Relaxed crystal structures

MnB12S11O54 (P1), relaxed in r2SCAN+rVV10:
{"group": "P1", "cell": {"a": 8.841, "b": 10.936, "c": 9.428, "alpha": 114.16, "beta": 82.31, "gamma": 89.09}, "sites": [["B", "1a", 0.526, 0.0482, 0.9018], ["B", "1a", 0.1397, 0.2884, 0.4339], ["B", "1a", 0.6853, 0.3952, 0.2464], ["B", "1a", 0.305, 0.6215, 0.7706], ["B", "1a", 0.8587, 0.72, 0.5698], ["B", "1a", 0.4714, 0.9543, 0.1002], ["B", "1a", 0.0318, 0.0551, 0.9043], ["B", "1a", 0.6379, 0.2899, 0.4347], ["B", "1a", 0.192, 0.3847, 0.2372], ["B", "1a", 0.8072, 0.6233, 0.7659], ["B", "1a", 0.355, 0.7197, 0.5751], ["B", "1a", 0.9744, 0.9569, 0.0995], ["Mn", "1a", 0.7665, 0.214, 0.9311], ["S", "1a", 0.8967, 0.136, 0.4031], ["S", "1a", 0.9335, 0.5392, 0.2662], ["S", "1a", 0.0632, 0.4688, 0.7381], ["S", "1a", 0.1013, 0.8722, 0.6001], ["S", "1a", 0.2294, 0.8022, 0.0745], ["S", "1a", 0.2724, 0.2047, 0.9316], ["S", "1a", 0.3971, 0.1349, 0.4043], ["S", "1a", 0.4297, 0.5422, 0.2735], ["S", "1a", 0.5645, 0.4694, 0.7407], ["S", "1a", 0.5983, 0.8688, 0.5968], ["S", "1a", 0.7314, 0.8029, 0.0691], ["O", "1a", 0.9787, 0.9586, 0.9542], ["O", "1a", 0.6915, 0.3582, 0.077], ["O", "1a", 0.0491, 0.1802, 0.4536], ["O", "1a", 0.6762, 0.0842, 0.9458], ["O", "1a", 0.9119, 0.0919, 0.2266], ["O", "1a", 0.7957, 0.2659, 0.4706], ["O", "1a", 0.9422, 0.1846, 0.9648], ["O", "1a", 0.7721, 0.2065, 0.7639], ["O", "1a", 0.8461, 0.0365, 0.4528], ["O", "1a", 0.1409, 0.2888, 0.2879], ["O", "1a", 0.8731, 0.6743, 0.395], ["O", "1a", 0.2157, 0.5119, 0.7887], ["O", "1a", 0.8393, 0.4337, 0.2938], ["O", "1a", 0.079, 0.4235, 0.5611], ["O", "1a", 0.9637, 0.5992, 0.8037], ["O", "1a", 0.0882, 0.5141, 0.3044], ["O", "1a", 0.9333, 0.538, 0.1165], ["O", "1a", 0.0106, 0.3701, 0.7884], ["O", "1a", 0.3064, 0.6226, 0.625], ["O", "1a", 0.0398, 0.0064, 0.7278], ["O", "1a", 0.3828, 0.8462, 0.1221], ["O", "1a", 0.0083, 0.7643, 0.6237], ["O", "1a", 0.2433, 0.7559, 0.8973], ["O", "1a", 0.1296, 0.9325, 0.14], ["O", "1a", 0.2543, 0.8489, 0.644], ["O", "1a", 0.1042, 0.8711, 0.45], ["O", "1a", 0.1789, 0.704, 0.1262], ["O", "1a", 0.4693, 0.9542, 0.9542], ["O", "1a", 0.2073, 0.3375, 0.0629], ["O", "1a", 0.5502, 0.1799, 0.4526], ["O", "1a", 0.1871, 0.0918, 0.9513], ["O", "1a", 0.411, 0.0898, 0.2275], ["O", "1a", 0.296, 0.2646, 0.4714], ["O", "1a", 0.4284, 0.1822, 0.9695], ["O", "1a", 0.2703, 0.2084, 0.7845], ["O", "1a", 0.3479, 0.0362, 0.4556], ["O", "1a", 0.6379, 0.2941, 0.2909], ["O", "1a", 0.3606, 0.6744, 0.4015], ["O", "1a", 0.7179, 0.5147, 0.7866], ["O", "1a", 0.341, 0.4304, 0.2924], ["O", "1a", 0.576, 0.4238, 0.5643], ["O", "1a", 0.4618, 0.5979, 0.8087], ["O", "1a", 0.5814, 0.5244, 0.3231], ["O", "1a", 0.4348, 0.5426, 0.124], ["O", "1a", 0.5182, 0.3702, 0.7929], ["O", "1a", 0.8087, 0.6229, 0.6194], ["O", "1a", 0.5336, 0.0022, 0.7261], ["O", "1a", 0.8838, 0.8482, 0.1179], ["O", "1a", 0.5085, 0.7602, 0.6221], ["O", "1a", 0.746, 0.7582, 0.892], ["O", "1a", 0.6291, 0.9318, 0.1361], ["O", "1a", 0.7539, 0.8481, 0.6366], ["O", "1a", 0.5979, 0.868, 0.4473], ["O", "1a", 0.6825, 0.7031, 0.1189]]}

MnB11S12O54 (P1), relaxed in r2SCAN+rVV10:
{"group": "P1", "cell": {"a": 8.789, "b": 11.244, "c": 9.579, "alpha": 115.4, "beta": 81.19, "gamma": 89.85}, "sites": [["Mn", "1a", 0.4824, 0.0569, 0.9298], ["B", "1a", 0.1405, 0.2849, 0.4242], ["B", "1a", 0.6934, 0.3824, 0.2366], ["B", "1a", 0.305, 0.6153, 0.769], ["B", "1a", 0.8535, 0.7216, 0.5701], ["B", "1a", 0.4763, 0.9257, 0.1056], ["B", "1a", 0.0455, 0.0515, 0.9035], ["B", "1a", 0.6403, 0.2866, 0.4277], ["B", "1a", 0.1842, 0.3854, 0.2382], ["B", "1a", 0.8081, 0.6232, 0.7589], ["B", "1a", 0.3571, 0.708, 0.5705], ["B", "1a", 0.9883, 0.9534, 0.0983], ["S", "1a", 0.7804, 0.193, 0.9421], ["S", "1a", 0.8975, 0.1347, 0.3997], ["S", "1a", 0.9332, 0.5351, 0.2719], ["S", "1a", 0.0595, 0.4682, 0.7298], ["S", "1a", 0.1046, 0.8669, 0.6013], ["S", "1a", 0.2257, 0.7917, 0.0801], ["S", "1a", 0.2614, 0.2319, 0.9259], ["S", "1a", 0.3984, 0.1319, 0.3982], ["S", "1a", 0.4313, 0.5306, 0.2617], ["S", "1a", 0.5676, 0.4664, 0.7321], ["S", "1a", 0.596, 0.8564, 0.5808], ["S", "1a", 0.7437, 0.7913, 0.0644], ["O", "1a", 1.01, 0.9557, 0.9541], ["O", "1a", 0.7214, 0.3317, 0.0635], ["O", "1a", 0.0514, 0.1798, 0.4468], ["O", "1a", 0.6881, 0.0967, 0.981], ["O", "1a", 0.9174, 0.0839, 0.2226], ["O", "1a", 0.7983, 0.2625, 0.4613], ["O", "1a", 0.9405, 0.1756, 0.9783], ["O", "1a", 0.7808, 0.1827, 0.7902], ["O", "1a", 0.844, 0.0416, 0.4537], ["O", "1a", 0.1384, 0.2858, 0.2807], ["O", "1a", 0.8727, 0.6705, 0.3954], ["O", "1a", 0.2128, 0.5073, 0.783], ["O", "1a", 0.837, 0.433, 0.3005], ["O", "1a", 0.0844, 0.4182, 0.5526], ["O", "1a", 0.9678, 0.5992, 0.7888], ["O", "1a", 0.0849, 0.5134, 0.318], ["O", "1a", 0.9397, 0.5269, 0.1207], ["O", "1a", -0.0071, 0.3778, 0.782], ["O", "1a", 0.3039, 0.619, 0.6272], ["O", "1a", 0.0494, 0.0019, 0.7314], ["O", "1a", 0.3796, 0.8279, 0.1351], ["O", "1a", 0.0031, 0.7666, 0.6261], ["O", "1a", 0.2448, 0.7466, 0.9042], ["O", "1a", 0.137, 0.9258, 0.1455], ["O", "1a", 0.2564, 0.8374, 0.6395], ["O", "1a", 0.1092, 0.8669, 0.4539], ["O", "1a", 0.1614, 0.6992, 0.1297], ["O", "1a", 0.478, 0.9113, 0.9544], ["O", "1a", 0.1795, 0.3479, 0.0683], ["O", "1a", 0.5522, 0.1776, 0.4432], ["O", "1a", 0.207, 0.1038, 0.9385], ["O", "1a", 0.4167, 0.0689, 0.2183], ["O", "1a", 0.3016, 0.2591, 0.4513], ["O", "1a", 0.4245, 0.2272, 0.9496], ["O", "1a", 0.2363, 0.2355, 0.7864], ["O", "1a", 0.344, 0.044, 0.4602], ["O", "1a", 0.6395, 0.2887, 0.2855], ["O", "1a", 0.361, 0.6579, 0.3965], ["O", "1a", 0.7204, 0.515, 0.7764], ["O", "1a", 0.3413, 0.4197, 0.2765], ["O", "1a", 0.5786, 0.4192, 0.5563], ["O", "1a", 0.4621, 0.5914, 0.8021], ["O", "1a", 0.5862, 0.508, 0.2986], ["O", "1a", 0.4329, 0.5358, 0.1173], ["O", "1a", 0.5238, 0.369, 0.7822], ["O", "1a", 0.8041, 0.6263, 0.618], ["O", "1a", 0.5203, -0.0154, 0.699], ["O", "1a", 0.8947, 0.8443, 0.1081], ["O", "1a", 0.511, 0.747, 0.6082], ["O", "1a", 0.7503, 0.7551, 0.8915], ["O", "1a", 0.6303, 0.9123, 0.1466], ["O", "1a", 0.7496, 0.8451, 0.6316], ["O", "1a", 0.608, 0.8402, 0.4248], ["O", "1a", 0.7084, 0.6866, 0.1039]]}

RhB12S11O54 (P1), relaxed in r2SCAN+rVV10:
{"group": "P1", "cell": {"a": 8.823, "b": 10.986, "c": 9.499, "alpha": 114.38, "beta": 82.32, "gamma": 88.88}, "sites": [["B", "1a", 0.526, 0.0482, 0.9018], ["B", "1a", 0.141, 0.292, 0.4329], ["B", "1a", 0.6859, 0.4009, 0.2472], ["B", "1a", 0.3052, 0.6253, 0.7712], ["B", "1a", 0.8587, 0.7244, 0.5698], ["B", "1a", 0.4714, 0.9567, 0.1], ["B", "1a", 0.0283, 0.0616, 0.908], ["B", "1a", 0.6392, 0.2938, 0.4319], ["B", "1a", 0.1938, 0.3892, 0.239], ["B", "1a", 0.8088, 0.6279, 0.7642], ["B", "1a", 0.3527, 0.724, 0.5781], ["B", "1a", 0.9758, 0.9604, 0.0971], ["Rh", "1a", 0.76, 0.2191, 0.9122], ["S", "1a", 0.8986, 0.1393, 0.3978], ["S", "1a", 0.9345, 0.5431, 0.2675], ["S", "1a", 0.0645, 0.4728, 0.7374], ["S", "1a", 0.0998, 0.8786, 0.6041], ["S", "1a", 0.2298, 0.8057, 0.075], ["S", "1a", 0.2739, 0.2088, 0.9342], ["S", "1a", 0.3988, 0.1384, 0.4026], ["S", "1a", 0.4288, 0.5481, 0.2778], ["S", "1a", 0.5668, 0.4732, 0.7389], ["S", "1a", 0.5955, 0.871, 0.597], ["S", "1a", 0.733, 0.8062, 0.0668], ["O", "1a", 0.9812, 0.9615, 0.9531], ["O", "1a", 0.6846, 0.3706, 0.0828], ["O", "1a", 0.0506, 0.183, 0.4498], ["O", "1a", 0.6799, 0.0753, 0.9378], ["O", "1a", 0.9138, 0.096, 0.2228], ["O", "1a", 0.7975, 0.2694, 0.4665], ["O", "1a", 0.9436, 0.1926, 0.9739], ["O", "1a", 0.7857, 0.2066, 0.7304], ["O", "1a", 0.8476, 0.0387, 0.4442], ["O", "1a", 0.1424, 0.2936, 0.2886], ["O", "1a", 0.8741, 0.6784, 0.396], ["O", "1a", 0.2175, 0.515, 0.7873], ["O", "1a", 0.84, 0.4387, 0.2951], ["O", "1a", 0.0793, 0.4263, 0.5614], ["O", "1a", 0.9655, 0.6035, 0.8021], ["O", "1a", 0.0894, 0.518, 0.3056], ["O", "1a", 0.9349, 0.5418, 0.1188], ["O", "1a", 0.0117, 0.3758, 0.7891], ["O", "1a", 0.3046, 0.6274, 0.6276], ["O", "1a", 0.037, 0.0126, 0.7319], ["O", "1a", 0.3837, 0.849, 0.122], ["O", "1a", 0.0071, 0.7703, 0.6252], ["O", "1a", 0.2435, 0.7586, 0.8988], ["O", "1a", 0.1305, 0.9362, 0.1394], ["O", "1a", 0.2525, 0.8542, 0.6482], ["O", "1a", 0.1041, 0.8783, 0.4554], ["O", "1a", 0.1785, 0.709, 0.1273], ["O", "1a", 0.468, 0.9557, 0.9547], ["O", "1a", 0.2114, 0.342, 0.0655], ["O", "1a", 0.5526, 0.1835, 0.4485], ["O", "1a", 0.1868, 0.0978, 0.9537], ["O", "1a", 0.4108, 0.0924, 0.2268], ["O", "1a", 0.2973, 0.2681, 0.4702], ["O", "1a", 0.4313, 0.1838, 0.9701], ["O", "1a", 0.2729, 0.2131, 0.7882], ["O", "1a", 0.3506, 0.041, 0.455], ["O", "1a", 0.6385, 0.2997, 0.2903], ["O", "1a", 0.3567, 0.679, 0.4061], ["O", "1a", 0.7206, 0.5185, 0.7831], ["O", "1a", 0.3424, 0.4351, 0.2946], ["O", "1a", 0.5762, 0.4268, 0.5638], ["O", "1a", 0.4631, 0.6012, 0.8075], ["O", "1a", 0.5808, 0.5313, 0.3277], ["O", "1a", 0.4331, 0.55, 0.1302], ["O", "1a", 0.5226, 0.3749, 0.7923], ["O", "1a", 0.81, 0.6276, 0.619], ["O", "1a", 0.529, 0.0033, 0.7265], ["O", "1a", 0.8853, 0.852, 0.115], ["O", "1a", 0.5074, 0.7625, 0.6224], ["O", "1a", 0.7466, 0.7619, 0.8908], ["O", "1a", 0.6296, 0.9347, 0.1349], ["O", "1a", 0.7521, 0.8514, 0.6357], ["O", "1a", 0.5946, 0.87, 0.4485], ["O", "1a", 0.6854, 0.7065, 0.1156]]}

PdB12S11O54 (P1), relaxed in r2SCAN+rVV10:
{"group": "P1", "cell": {"a": 8.831, "b": 11.006, "c": 9.532, "alpha": 114.79, "beta": 82.02, "gamma": 88.99}, "sites": [["B", "1a", 0.526, 0.0482, 0.9018], ["B", "1a", 0.1406, 0.2914, 0.4317], ["B", "1a", 0.6882, 0.394, 0.2376], ["B", "1a", 0.3042, 0.6259, 0.7684], ["B", "1a", 0.8583, 0.7228, 0.5683], ["B", "1a", 0.4718, 0.9561, 0.0996], ["B", "1a", 0.0304, 0.0598, 0.9102], ["B", "1a", 0.6393, 0.2937, 0.4287], ["B", "1a", 0.1937, 0.388, 0.2384], ["B", "1a", 0.8077, 0.6268, 0.7628], ["B", "1a", 0.3525, 0.7226, 0.5745], ["B", "1a", 0.9755, 0.9586, 0.0971], ["Pd", "1a", 0.7705, 0.2097, 0.9004], ["S", "1a", 0.8975, 0.1397, 0.3975], ["S", "1a", 0.9348, 0.5402, 0.2658], ["S", "1a", 0.064, 0.4724, 0.7361], ["S", "1a", 0.0987, 0.8785, 0.6038], ["S", "1a", 0.2295, 0.8049, 0.0732], ["S", "1a", 0.2749, 0.2066, 0.934], ["S", "1a", 0.3986, 0.1385, 0.4016], ["S", "1a", 0.4297, 0.5448, 0.2726], ["S", "1a", 0.5647, 0.4736, 0.7346], ["S", "1a", 0.5954, 0.8699, 0.5959], ["S", "1a", 0.7322, 0.805, 0.066], ["O", "1a", 0.9825, 0.959, 0.953], ["O", "1a", 0.6836, 0.3645, 0.0771], ["O", "1a", 0.0497, 0.1825, 0.4484], ["O", "1a", 0.6797, 0.0716, 0.9364], ["O", "1a", 0.9126, 0.0945, 0.2225], ["O", "1a", 0.797, 0.27, 0.4655], ["O", "1a", 0.9449, 0.1917, 0.9832], ["O", "1a", 0.7799, 0.2101, 0.7234], ["O", "1a", 0.8452, 0.0401, 0.4448], ["O", "1a", 0.143, 0.2921, 0.2875], ["O", "1a", 0.8737, 0.6761, 0.3952], ["O", "1a", 0.2168, 0.5157, 0.7848], ["O", "1a", 0.8409, 0.4357, 0.2915], ["O", "1a", 0.0781, 0.4257, 0.5603], ["O", "1a", 0.9635, 0.6024, 0.8019], ["O", "1a", 0.0895, 0.5164, 0.3052], ["O", "1a", 0.9374, 0.5399, 0.1178], ["O", "1a", 0.0133, 0.3749, 0.7872], ["O", "1a", 0.3027, 0.6274, 0.625], ["O", "1a", 0.0359, 0.0129, 0.7346], ["O", "1a", 0.3833, 0.8483, 0.1197], ["O", "1a", 0.0065, 0.77, 0.6239], ["O", "1a", 0.2425, 0.7593, 0.8975], ["O", "1a", 0.1292, 0.9353, 0.1404], ["O", "1a", 0.2521, 0.8538, 0.645], ["O", "1a", 0.1013, 0.8802, 0.4568], ["O", "1a", 0.1791, 0.7074, 0.1239], ["O", "1a", 0.4706, 0.9542, 0.9536], ["O", "1a", 0.2106, 0.3399, 0.0646], ["O", "1a", 0.552, 0.1841, 0.4468], ["O", "1a", 0.1883, 0.0951, 0.954], ["O", "1a", 0.4103, 0.0918, 0.2258], ["O", "1a", 0.2962, 0.2678, 0.4697], ["O", "1a", 0.4312, 0.1827, 0.9711], ["O", "1a", 0.274, 0.2087, 0.7875], ["O", "1a", 0.351, 0.041, 0.4535], ["O", "1a", 0.6402, 0.2961, 0.286], ["O", "1a", 0.3587, 0.6767, 0.4026], ["O", "1a", 0.7182, 0.5178, 0.7804], ["O", "1a", 0.343, 0.433, 0.2918], ["O", "1a", 0.5764, 0.4277, 0.5593], ["O", "1a", 0.4622, 0.6026, 0.8034], ["O", "1a", 0.5831, 0.5273, 0.3184], ["O", "1a", 0.4312, 0.5466, 0.1258], ["O", "1a", 0.5173, 0.3754, 0.7861], ["O", "1a", 0.8104, 0.6265, 0.618], ["O", "1a", 0.5283, 0.0024, 0.7265], ["O", "1a", 0.8844, 0.8505, 0.1143], ["O", "1a", 0.5066, 0.7612, 0.6197], ["O", "1a", 0.7458, 0.7612, 0.8904], ["O", "1a", 0.6288, 0.9341, 0.1353], ["O", "1a", 0.7513, 0.8499, 0.6348], ["O", "1a", 0.5956, 0.8693, 0.448], ["O", "1a", 0.6842, 0.7052, 0.1139]]}

PdB12S11O54 (P1), relaxed in r2SCAN+rVV10:
{"group": "P1", "cell": {"a": 8.846, "b": 10.748, "c": 9.507, "alpha": 113.46, "beta": 82.59, "gamma": 88.67}, "sites": [["B", "1a", 0.526, 0.0482, 0.9018], ["B", "1a", 0.1416, 0.2751, 0.4302], ["B", "1a", 0.6868, 0.3877, 0.2521], ["B", "1a", 0.3074, 0.6011, 0.7714], ["B", "1a", 0.8547, 0.7161, 0.571], ["B", "1a", 0.4757, 0.9471, 0.098], ["B", "1a", 0.0257, 0.0557, 0.8991], ["B", "1a", 0.6415, 0.2715, 0.4333], ["B", "1a", 0.1931, 0.3815, 0.2423], ["B", "1a", 0.8078, 0.6169, 0.7634], ["B", "1a", 0.355, 0.7098, 0.5834], ["B", "1a", 0.9793, 0.9489, 0.0864], ["Pd", "1a", 0.7588, 0.2254, 0.9028], ["S", "1a", 0.905, 0.1146, 0.3852], ["S", "1a", 0.933, 0.5346, 0.2736], ["S", "1a", 0.0588, 0.4559, 0.7345], ["S", "1a", 0.1014, 0.865, 0.6037], ["S", "1a", 0.2348, 0.7907, 0.0698], ["S", "1a", 0.2691, 0.2094, 0.9361], ["S", "1a", 0.3978, 0.12, 0.3997], ["S", "1a", 0.4312, 0.5394, 0.2856], ["S", "1a", 0.5767, 0.4474, 0.7425], ["S", "1a", 0.5923, 0.8652, 0.601], ["S", "1a", 0.7368, 0.7935, 0.063], ["O", "1a", 0.9797, 0.9528, 0.9448], ["O", "1a", 0.6864, 0.3638, 0.0943], ["O", "1a", 0.054, 0.1609, 0.4428], ["O", "1a", 0.6737, 0.0788, 0.9429], ["O", "1a", 0.9202, 0.0853, 0.2143], ["O", "1a", 0.7988, 0.2433, 0.4656], ["O", "1a", 0.9454, 0.1886, 0.9635], ["O", "1a", 0.8099, 0.1396, 0.6989], ["O", "1a", 0.8602, 0.0015, 0.4152], ["O", "1a", 0.1425, 0.2809, 0.2883], ["O", "1a", 0.8711, 0.6717, 0.399], ["O", "1a", 0.2115, 0.492, 0.7868], ["O", "1a", 0.841, 0.4277, 0.3027], ["O", "1a", 0.0767, 0.4094, 0.56], ["O", "1a", 0.9669, 0.5918, 0.7968], ["O", "1a", 0.0885, 0.5117, 0.3131], ["O", "1a", 0.9341, 0.5332, 0.1249], ["O", "1a", -0.0041, 0.3592, 0.7864], ["O", "1a", 0.3151, 0.6056, 0.6285], ["O", "1a", 0.0424, 0.0041, 0.724], ["O", "1a", 0.3887, 0.8346, 0.1154], ["O", "1a", 0.0024, 0.7596, 0.6284], ["O", "1a", 0.251, 0.7377, 0.8941], ["O", "1a", 0.1368, 0.9228, 0.125], ["O", "1a", 0.2492, 0.8385, 0.6553], ["O", "1a", 0.1111, 0.8604, 0.453], ["O", "1a", 0.1814, 0.6958, 0.1279], ["O", "1a", 0.4736, 0.9505, 0.9545], ["O", "1a", 0.2066, 0.3408, 0.0704], ["O", "1a", 0.5513, 0.1606, 0.449], ["O", "1a", 0.1826, 0.0939, 0.9508], ["O", "1a", 0.4126, 0.0808, 0.2261], ["O", "1a", 0.2979, 0.2524, 0.4688], ["O", "1a", 0.4258, 0.182, 0.9702], ["O", "1a", 0.2677, 0.2203, 0.7935], ["O", "1a", 0.3453, 0.0185, 0.4473], ["O", "1a", 0.6391, 0.2845, 0.2967], ["O", "1a", 0.3572, 0.6698, 0.4142], ["O", "1a", 0.7256, 0.5039, 0.7855], ["O", "1a", 0.3423, 0.423, 0.2963], ["O", "1a", 0.5787, 0.4038, 0.5712], ["O", "1a", 0.4598, 0.5671, 0.816], ["O", "1a", 0.5795, 0.5203, 0.3393], ["O", "1a", 0.438, 0.5466, 0.1404], ["O", "1a", 0.5557, 0.3407, 0.7948], ["O", "1a", 0.8041, 0.6165, 0.6193], ["O", "1a", 0.5262, 0.0002, 0.7264], ["O", "1a", 0.8911, 0.8373, 0.1046], ["O", "1a", 0.5067, 0.7547, 0.6308], ["O", "1a", 0.7447, 0.7506, 0.8887], ["O", "1a", 0.634, 0.9241, 0.1324], ["O", "1a", 0.75, 0.8459, 0.6381], ["O", "1a", 0.5896, 0.8615, 0.4518], ["O", "1a", 0.6909, 0.6918, 0.1132]]}

CoB12S11O54 (P1), relaxed in r2SCAN+rVV10:
{"group": "P1", "cell": {"a": 8.823, "b": 10.943, "c": 9.428, "alpha": 114.28, "beta": 82.3, "gamma": 88.99}, "sites": [["B", "1a", 0.526, 0.0482, 0.9018], ["B", "1a", 0.1397, 0.2882, 0.433], ["B", "1a", 0.6862, 0.3919, 0.2425], ["B", "1a", 0.3047, 0.6209, 0.7699], ["B", "1a", 0.8577, 0.719, 0.5689], ["B", "1a", 0.4718, 0.9537, 0.1004], ["B", "1a", 0.0262, 0.055, 0.9055], ["B", "1a", 0.6379, 0.2895, 0.4335], ["B", "1a", 0.1917, 0.3844, 0.2366], ["B", "1a", 0.8068, 0.6228, 0.7653], ["B", "1a", 0.3544, 0.7191, 0.5745], ["B", "1a", 0.9734, 0.9555, 0.0993], ["Co", "1a", 0.7638, 0.2106, 0.9276], ["S", "1a", 0.8965, 0.1361, 0.4034], ["S", "1a", 0.9331, 0.5378, 0.2646], ["S", "1a", 0.0629, 0.4682, 0.7373], ["S", "1a", 0.0995, 0.8721, 0.6004], ["S", "1a", 0.2291, 0.8016, 0.0741], ["S", "1a", 0.2709, 0.2039, 0.9316], ["S", "1a", 0.3972, 0.1346, 0.4039], ["S", "1a", 0.4294, 0.5412, 0.2715], ["S", "1a", 0.5647, 0.4684, 0.7394], ["S", "1a", 0.5974, 0.8684, 0.5961], ["S", "1a", 0.731, 0.8015, 0.0692], ["O", "1a", 0.977, 0.9568, 0.9542], ["O", "1a", 0.6888, 0.3561, 0.0743], ["O", "1a", 0.0495, 0.1797, 0.4525], ["O", "1a", 0.6778, 0.0785, 0.9437], ["O", "1a", 0.9102, 0.0906, 0.2269], ["O", "1a", 0.7958, 0.2664, 0.4706], ["O", "1a", 0.94, 0.1861, 0.9701], ["O", "1a", 0.7773, 0.2005, 0.7571], ["O", "1a", 0.8453, 0.0378, 0.455], ["O", "1a", 0.141, 0.2883, 0.2868], ["O", "1a", 0.8713, 0.6727, 0.394], ["O", "1a", 0.2158, 0.5111, 0.7876], ["O", "1a", 0.84, 0.4314, 0.2909], ["O", "1a", 0.0784, 0.4232, 0.5602], ["O", "1a", 0.9635, 0.599, 0.8033], ["O", "1a", 0.088, 0.5138, 0.304], ["O", "1a", 0.9335, 0.5371, 0.1151], ["O", "1a", 0.0105, 0.3696, 0.7873], ["O", "1a", 0.3061, 0.6221, 0.6243], ["O", "1a", 0.0362, 0.0059, 0.7289], ["O", "1a", 0.3829, 0.8454, 0.1214], ["O", "1a", 0.0076, 0.7631, 0.6225], ["O", "1a", 0.2428, 0.7554, 0.8969], ["O", "1a", 0.1291, 0.932, 0.14], ["O", "1a", 0.253, 0.8488, 0.6439], ["O", "1a", 0.1026, 0.8716, 0.4507], ["O", "1a", 0.1787, 0.7036, 0.1258], ["O", "1a", 0.4711, 0.9529, 0.9535], ["O", "1a", 0.2071, 0.3376, 0.0622], ["O", "1a", 0.5506, 0.1793, 0.4515], ["O", "1a", 0.1832, 0.0929, 0.9531], ["O", "1a", 0.4105, 0.0891, 0.2269], ["O", "1a", 0.2961, 0.2646, 0.471], ["O", "1a", 0.4271, 0.1808, 0.9701], ["O", "1a", 0.27, 0.2062, 0.7836], ["O", "1a", 0.3477, 0.0362, 0.4554], ["O", "1a", 0.6381, 0.2926, 0.2892], ["O", "1a", 0.3607, 0.6736, 0.4006], ["O", "1a", 0.7182, 0.5136, 0.7852], ["O", "1a", 0.3413, 0.4297, 0.2912], ["O", "1a", 0.5752, 0.4234, 0.563], ["O", "1a", 0.4616, 0.597, 0.8083], ["O", "1a", 0.5826, 0.5228, 0.3188], ["O", "1a", 0.4329, 0.542, 0.1224], ["O", "1a", 0.5195, 0.3686, 0.7908], ["O", "1a", 0.8078, 0.6223, 0.6189], ["O", "1a", 0.5321, 0.0019, 0.7256], ["O", "1a", 0.8836, 0.8466, 0.1181], ["O", "1a", 0.5079, 0.7597, 0.6214], ["O", "1a", 0.745, 0.7575, 0.8922], ["O", "1a", 0.6289, 0.931, 0.1372], ["O", "1a", 0.7532, 0.8475, 0.6358], ["O", "1a", 0.597, 0.8674, 0.4465], ["O", "1a", 0.6819, 0.7017, 0.1184]]}

CuB11S12O54 (P1), relaxed in r2SCAN+rVV10:
{"group": "P1", "cell": {"a": 8.84, "b": 11.148, "c": 9.496, "alpha": 114.98, "beta": 81.72, "gamma": 89.44}, "sites": [["Cu", "1a", 0.5042, 0.0515, 0.9258], ["B", "1a", 0.1407, 0.2842, 0.4264], ["B", "1a", 0.6931, 0.3829, 0.236], ["B", "1a", 0.3071, 0.6153, 0.7695], ["B", "1a", 0.8573, 0.72, 0.5694], ["B", "1a", 0.4719, 0.9249, 0.1067], ["B", "1a", 0.0448, 0.0552, 0.9038], ["B", "1a", 0.6405, 0.2853, 0.4278], ["B", "1a", 0.1844, 0.385, 0.238], ["B", "1a", 0.8101, 0.6205, 0.7599], ["B", "1a", 0.3569, 0.7099, 0.5705], ["B", "1a", 0.9842, 0.9553, 0.0983], ["S", "1a", 0.7842, 0.1998, 0.9372], ["S", "1a", 0.8981, 0.1342, 0.4018], ["S", "1a", 0.9328, 0.535, 0.2706], ["S", "1a", 0.0633, 0.4667, 0.733], ["S", "1a", 0.1048, 0.8682, 0.6004], ["S", "1a", 0.2231, 0.7921, 0.0804], ["S", "1a", 0.2655, 0.226, 0.9306], ["S", "1a", 0.3991, 0.13, 0.3987], ["S", "1a", 0.4301, 0.5311, 0.2627], ["S", "1a", 0.5687, 0.4649, 0.7331], ["S", "1a", 0.5981, 0.8574, 0.5841], ["S", "1a", 0.7421, 0.7913, 0.0655], ["O", "1a", 1.0004, 0.9592, 0.9543], ["O", "1a", 0.719, 0.3355, 0.0624], ["O", "1a", 0.0509, 0.1792, 0.4499], ["O", "1a", 0.7027, 0.0955, 0.9696], ["O", "1a", 0.9162, 0.0863, 0.2242], ["O", "1a", 0.7971, 0.2619, 0.4651], ["O", "1a", 0.9433, 0.1836, 0.9735], ["O", "1a", 0.7803, 0.1936, 0.7864], ["O", "1a", 0.8469, 0.0383, 0.4535], ["O", "1a", 0.1384, 0.2857, 0.2824], ["O", "1a", 0.8725, 0.6712, 0.3947], ["O", "1a", 0.2159, 0.5074, 0.785], ["O", "1a", 0.8368, 0.4329, 0.2998], ["O", "1a", 0.0852, 0.4183, 0.5554], ["O", "1a", 0.968, 0.5971, 0.794], ["O", "1a", 0.0838, 0.5135, 0.3175], ["O", "1a", 0.9382, 0.5274, 0.1186], ["O", "1a", 0.0024, 0.3738, 0.785], ["O", "1a", 0.3062, 0.6191, 0.6265], ["O", "1a", 0.0488, 0.0036, 0.7289], ["O", "1a", 0.375, 0.8287, 0.1391], ["O", "1a", 0.0053, 0.7665, 0.6258], ["O", "1a", 0.246, 0.7473, 0.9035], ["O", "1a", 0.134, 0.9262, 0.1437], ["O", "1a", 0.2567, 0.8395, 0.64], ["O", "1a", 0.1089, 0.8666, 0.4509], ["O", "1a", 0.1589, 0.6981, 0.1287], ["O", "1a", 0.4761, 0.9054, 0.9515], ["O", "1a", 0.1828, 0.3475, 0.0681], ["O", "1a", 0.5526, 0.1758, 0.4429], ["O", "1a", 0.1986, 0.1025, 0.9439], ["O", "1a", 0.4146, 0.0685, 0.2182], ["O", "1a", 0.3011, 0.2576, 0.4543], ["O", "1a", 0.4222, 0.2212, 0.9671], ["O", "1a", 0.2515, 0.229, 0.7863], ["O", "1a", 0.3478, 0.0402, 0.4604], ["O", "1a", 0.6415, 0.2871, 0.2837], ["O", "1a", 0.363, 0.6611, 0.3962], ["O", "1a", 0.7216, 0.5124, 0.7772], ["O", "1a", 0.3394, 0.4225, 0.2821], ["O", "1a", 0.5785, 0.4184, 0.5564], ["O", "1a", 0.4641, 0.5911, 0.8033], ["O", "1a", 0.5848, 0.5085, 0.3003], ["O", "1a", 0.4308, 0.5353, 0.1165], ["O", "1a", 0.5254, 0.3669, 0.784], ["O", "1a", 0.809, 0.6236, 0.6172], ["O", "1a", 0.5258, -0.0115, 0.7022], ["O", "1a", 0.891, 0.8461, 0.111], ["O", "1a", 0.5117, 0.749, 0.6104], ["O", "1a", 0.7504, 0.7534, 0.8911], ["O", "1a", 0.6276, 0.9122, 0.1452], ["O", "1a", 0.751, 0.8443, 0.6329], ["O", "1a", 0.606, 0.8468, 0.4291], ["O", "1a", 0.7069, 0.6871, 0.1078]]}
